Relaxed structures: P-3m1 SnS2(0001) on P63mc MgTe(10-10)

12 cells of SnS2(0001) on 4 of MgTe(10-10), with [11-20] along [0001]; the film is strained by +1.5% and −4.3% in the plane and +1.3% along its normal. The learned potential PET-MAD placed the film on the substrate, for up to three pairs of terminations. DFT then relaxed up to 6 Å on each side of the interface, with the rest of the substrate held and the rest of the film rigid, and the same atoms of each slab alone.

The interface (40 Mg, 96 S, 48 Sn and 40 Te atoms), relaxed in r2SCAN+rVV10:
224
Lattice="0 7.4361 0 -18.2175 0 0 0 0 56" pbc="T T F"
Te -13.665 4.424 7.529
Te -9.111 4.424 7.529
Te -4.556 4.424 7.529
Te -0.002 4.424 7.529
Mg -13.662 6.939 8.388
Mg -9.107 6.939 8.388
Mg -4.553 6.939 8.388
Mg 0.001 6.939 8.388
Mg -15.941 3.749 8.951
Mg -11.387 3.749 8.951
Mg -6.832 3.749 8.951
Mg -2.278 3.749 8.951
Te -15.938 0.881 9.086
Te -11.383 0.881 9.086
Te -6.829 0.881 9.086
Te -2.275 0.881 9.086
Te -15.94 4.636 11.656
Te -11.386 4.636 11.656
Te -6.832 4.636 11.656
Te -2.277 4.636 11.656
Mg -15.942 7.42 11.747
Mg -11.387 7.42 11.747
Mg -6.833 7.42 11.747
Mg -2.279 7.42 11.747
Te -13.663 0.947 13.001
Te -9.109 0.947 13.001
Te -4.554 0.947 13.001
Te 0 0.947 13.001
Mg -13.663 3.738 13.001
Mg -9.109 3.738 13.001
Mg -4.554 3.738 13.001
Mg 0 3.738 13.001
Mg -13.663 0.02 15.63
Mg -9.109 0.02 15.63
Mg -4.554 0.02 15.63
Mg 0 0.02 15.63
Te -13.663 4.665 15.63
Te -9.109 4.665 15.63
Te -4.554 4.665 15.63
Te 0 4.665 15.63
Te -15.94 0.947 16.945
Te -11.386 0.947 16.945
Te -6.832 0.947 16.945
Te -2.277 0.947 16.945
Mg -15.94 3.738 16.945
Mg -11.386 3.738 16.945
Mg -6.832 3.738 16.945
Mg -2.277 3.738 16.945
Mg -15.94 0.02 19.575
Mg -11.386 0.02 19.575
Mg -6.832 0.02 19.575
Mg -2.277 0.02 19.575
Te -15.94 4.665 19.575
Te -11.386 4.665 19.575
Te -6.832 4.665 19.575
Te -2.277 4.665 19.575
Te -18.215 1.042 20.73
Te -13.662 0.984 20.84
Te -9.108 0.975 20.811
Te -4.559 0.997 20.813
Mg -13.665 3.775 20.929
Mg -9.118 3.761 20.907
Mg -4.544 3.784 20.92
Mg -0.002 3.824 20.981
Mg -0.01 0.18 23.335
Mg -9.098 0.049 23.412
Mg -13.672 0.156 23.489
Mg -4.558 0.178 23.458
Te -9.165 4.67 23.582
Te -13.62 4.768 23.587
Te -4.573 4.795 23.57
Te -0.007 4.834 23.652
Te -2.227 1.161 24.538
Mg -6.833 3.533 24.495
Te -16.015 1.126 24.597
Mg -11.429 3.532 24.748
Te -11.347 0.846 24.754
Te -6.858 0.865 24.758
Mg -15.902 3.852 24.841
Mg -2.321 3.861 24.884
S -18.154 2.752 27.446
S -15.148 4.597 27.435
S -18.162 6.501 27.441
S -14.977 0.9 27.548
S -2.985 4.59 27.499
S -9.069 0.927 27.603
S -3.107 0.87 27.621
S -6.014 2.845 27.616
S -12.08 2.86 27.572
S -9.014 4.645 27.608
S -5.997 6.449 27.638
S -12.095 6.452 27.608
Sn -0.956 0.898 28.942
Sn -0.922 4.622 28.939
Sn -16.129 6.493 28.94
Sn -16.112 2.757 28.963
Sn -7.027 0.919 29.061
Sn -10.041 2.799 29.079
Sn -3.977 2.76 29.113
Sn -13.049 4.641 29.098
Sn -10.053 6.493 29.08
Sn -13.102 0.885 29.169
Sn -7.002 4.649 29.161
Sn -4.01 6.527 29.189
S -17.124 0.907 30.422
S -17.112 4.629 30.42
S -14.136 2.83 30.537
S -1.875 2.765 30.478
S -14.172 6.422 30.549
S -1.868 6.467 30.488
S -11.057 0.934 30.574
S -5.036 0.952 30.625
S -8.013 2.773 30.581
S -11.009 4.638 30.596
S -4.912 4.62 30.619
S -8.025 6.516 30.587
S -15.051 0.922 33.615
S -8.978 0.922 33.615
S -2.906 0.922 33.615
S -18.087 2.781 33.615
S -12.014 2.781 33.615
S -5.942 2.781 33.615
S -15.051 4.64 33.615
S -8.978 4.64 33.615
S -2.906 4.64 33.615
S -18.087 6.499 33.615
S -12.014 6.499 33.615
S -5.942 6.499 33.615
Sn -13.021 0.922 35.1
Sn -6.948 0.922 35.1
Sn -0.876 0.922 35.1
Sn -16.057 2.781 35.1
Sn -9.985 2.781 35.1
Sn -3.912 2.781 35.1
Sn -13.021 4.64 35.1
Sn -6.948 4.64 35.1
Sn -0.876 4.64 35.1
Sn -16.057 6.499 35.1
Sn -9.985 6.499 35.1
Sn -3.912 6.499 35.1
S -17.063 0.922 36.582
S -10.991 0.922 36.582
S -4.918 0.922 36.582
S -14.027 2.781 36.582
S -7.954 2.781 36.582
S -1.882 2.781 36.582
S -17.063 4.64 36.582
S -10.991 4.64 36.582
S -4.918 4.64 36.582
S -14.027 6.499 36.582
S -7.954 6.499 36.582
S -1.882 6.499 36.582
S -15.051 0.922 39.621
S -8.978 0.922 39.621
S -2.906 0.922 39.621
S -18.087 2.781 39.621
S -12.014 2.781 39.621
S -5.942 2.781 39.621
S -15.051 4.64 39.621
S -8.978 4.64 39.621
S -2.906 4.64 39.621
S -18.087 6.499 39.621
S -12.014 6.499 39.621
S -5.942 6.499 39.621
Sn -13.021 0.922 41.106
Sn -6.948 0.922 41.106
Sn -0.876 0.922 41.106
Sn -16.057 2.781 41.106
Sn -9.985 2.781 41.106
Sn -3.912 2.781 41.106
Sn -13.021 4.64 41.106
Sn -6.948 4.64 41.106
Sn -0.876 4.64 41.106
Sn -16.057 6.499 41.106
Sn -9.985 6.499 41.106
Sn -3.912 6.499 41.106
S -17.063 0.922 42.588
S -10.991 0.922 42.588
S -4.918 0.922 42.588
S -14.027 2.781 42.588
S -7.954 2.781 42.588
S -1.882 2.781 42.588
S -17.063 4.64 42.588
S -10.991 4.64 42.588
S -4.918 4.64 42.588
S -14.027 6.499 42.588
S -7.954 6.499 42.588
S -1.882 6.499 42.588
S -14.953 0.922 45.616
S -8.88 0.922 45.616
S -2.808 0.922 45.616
S -17.989 2.782 45.616
S -11.916 2.782 45.616
S -5.844 2.782 45.616
S -14.953 4.641 45.616
S -8.88 4.641 45.616
S -2.808 4.641 45.616
S -17.989 6.5 45.616
S -11.916 6.5 45.616
S -5.844 6.5 45.616
Sn -12.918 0.922 47.098
Sn -6.845 0.922 47.098
Sn -0.772 0.922 47.098
Sn -15.954 2.781 47.098
Sn -9.881 2.781 47.098
Sn -3.809 2.781 47.098
Sn -12.918 4.64 47.098
Sn -6.845 4.64 47.098
Sn -0.772 4.64 47.098
Sn -15.954 6.499 47.098
Sn -9.881 6.499 47.098
Sn -3.809 6.499 47.098
S -16.957 0.922 48.581
S -10.885 0.922 48.581
S -4.812 0.922 48.581
S -13.921 2.781 48.581
S -7.849 2.781 48.581
S -1.776 2.781 48.581
S -16.957 4.64 48.581
S -10.885 4.64 48.581
S -4.812 4.64 48.581
S -13.921 6.499 48.581
S -7.849 6.499 48.581
S -1.776 6.499 48.581

The strained slab of P-3m1 SnS2(0001) alone (96 S and 48 Sn atoms), relaxed in r2SCAN+rVV10:
144
Lattice="0 7.4361 0 -18.2175 0 0 0 0 34.56" pbc="T T F"
S -15.134 0.946 6.803
S -9.061 0.947 6.804
S -2.988 0.946 6.804
S -18.17 2.805 6.802
S -12.098 2.806 6.804
S -6.025 2.807 6.803
S -15.132 4.665 6.803
S -9.061 4.665 6.804
S -2.989 4.664 6.804
S -18.168 6.523 6.803
S -12.098 6.523 6.804
S -6.025 6.525 6.804
Sn -13.099 0.948 8.287
Sn -7.027 0.948 8.287
Sn -0.954 0.947 8.287
Sn -16.134 2.806 8.287
Sn -10.063 2.806 8.287
Sn -3.991 2.806 8.287
Sn -13.099 4.665 8.287
Sn -7.026 4.666 8.288
Sn -0.954 4.665 8.287
Sn -16.134 6.524 8.288
Sn -10.063 6.525 8.287
Sn -3.99 6.524 8.287
S -17.14 0.945 9.771
S -11.066 0.946 9.77
S -4.995 0.946 9.769
S -14.102 2.805 9.77
S -8.03 2.806 9.769
S -1.958 2.804 9.77
S -17.138 4.663 9.77
S -11.066 4.664 9.769
S -4.994 4.663 9.77
S -14.101 6.523 9.769
S -8.03 6.523 9.771
S -1.957 6.523 9.77
S -15.034 0.941 12.791
S -8.961 0.941 12.791
S -2.889 0.941 12.791
S -18.07 2.8 12.791
S -11.998 2.8 12.791
S -5.925 2.8 12.791
S -15.034 4.659 12.791
S -8.961 4.659 12.791
S -2.889 4.659 12.791
S -18.07 6.518 12.791
S -11.998 6.518 12.791
S -5.925 6.518 12.791
Sn -13.004 0.94 14.276
Sn -6.932 0.94 14.276
Sn -0.859 0.94 14.276
Sn -16.04 2.8 14.276
Sn -9.968 2.8 14.276
Sn -3.895 2.8 14.276
Sn -13.004 4.659 14.276
Sn -6.932 4.659 14.276
Sn -0.859 4.659 14.276
Sn -16.04 6.518 14.276
Sn -9.968 6.518 14.276
Sn -3.895 6.518 14.276
S -17.046 0.941 15.758
S -10.974 0.941 15.758
S -4.901 0.941 15.758
S -14.01 2.8 15.758
S -7.938 2.8 15.758
S -1.865 2.8 15.758
S -17.046 4.659 15.758
S -10.974 4.659 15.758
S -4.901 4.659 15.758
S -14.01 6.518 15.758
S -7.938 6.518 15.758
S -1.865 6.518 15.758
S -15.034 0.941 18.797
S -8.961 0.941 18.797
S -2.889 0.941 18.797
S -18.07 2.8 18.797
S -11.998 2.8 18.797
S -5.925 2.8 18.797
S -15.034 4.659 18.797
S -8.961 4.659 18.797
S -2.889 4.659 18.797
S -18.07 6.518 18.797
S -11.998 6.518 18.797
S -5.925 6.518 18.797
Sn -13.004 0.94 20.282
Sn -6.932 0.94 20.282
Sn -0.859 0.94 20.282
Sn -16.04 2.8 20.282
Sn -9.968 2.8 20.282
Sn -3.895 2.8 20.282
Sn -13.004 4.659 20.282
Sn -6.932 4.659 20.282
Sn -0.859 4.659 20.282
Sn -16.04 6.518 20.282
Sn -9.968 6.518 20.282
Sn -3.895 6.518 20.282
S -17.046 0.941 21.764
S -10.974 0.941 21.764
S -4.901 0.941 21.764
S -14.01 2.8 21.764
S -7.938 2.8 21.764
S -1.865 2.8 21.764
S -17.046 4.659 21.764
S -10.974 4.659 21.764
S -4.901 4.659 21.764
S -14.01 6.518 21.764
S -7.938 6.518 21.764
S -1.865 6.518 21.764
S -14.936 0.941 24.792
S -8.864 0.941 24.792
S -2.791 0.941 24.792
S -17.972 2.8 24.792
S -11.9 2.8 24.792
S -5.827 2.8 24.792
S -14.936 4.659 24.792
S -8.864 4.659 24.792
S -2.791 4.659 24.792
S -17.972 6.518 24.792
S -11.9 6.518 24.792
S -5.827 6.518 24.792
Sn -12.901 0.941 26.275
Sn -6.828 0.941 26.275
Sn -0.756 0.941 26.275
Sn -15.937 2.8 26.275
Sn -9.865 2.8 26.275
Sn -3.792 2.8 26.275
Sn -12.901 4.659 26.275
Sn -6.828 4.659 26.275
Sn -0.756 4.659 26.275
Sn -15.937 6.518 26.275
Sn -9.865 6.518 26.275
Sn -3.792 6.518 26.275
S -16.941 0.94 27.758
S -10.868 0.94 27.758
S -4.796 0.94 27.758
S -13.905 2.799 27.758
S -7.832 2.799 27.758
S -1.76 2.799 27.758
S -16.941 4.658 27.758
S -10.868 4.658 27.758
S -4.796 4.658 27.758
S -13.905 6.517 27.758
S -7.832 6.517 27.758
S -1.76 6.517 27.758
